Relaxed surfaces of Co3B3GdBaF (P4/nmm)

Miller indices refer to the conventional cell with roughly a = 3.6 Å, c = 18.8 Å. A slab's termination, or an adsorbate's site, needn't be the most stable one. Unless it was free, the lattice is the bulk crystal's, which may come from another functional.

A (001) slab (6 B, 2 Ba, 6 Co, 2 F and 2 Gd atoms, net moment 15 μB), relaxed in r2SCAN with the first 9 atoms held:
18
Lattice="3.5835 0 0 0 3.5835 0 0 0 32.6738" pbc="T T F"
B 0.896 0.896 12.5
Co 2.688 0.896 13.368
Co 0.896 2.688 13.368
B 2.688 2.688 14.236
Gd 0.896 0.896 15.744
B 2.688 2.688 17.239
Co 2.688 0.896 18.089
Co 0.896 2.688 18.089
B 0.896 0.896 18.836
B 2.688 2.688 7.98
Co 2.688 0.896 8.637
Co 0.896 2.688 8.637
B 0.896 0.896 9.453
Gd 2.688 2.688 10.997
Ba 2.688 2.688 20.92
F 0.896 0.896 22.081
F 2.688 2.688 23.827
Ba 0.896 0.896 24.681
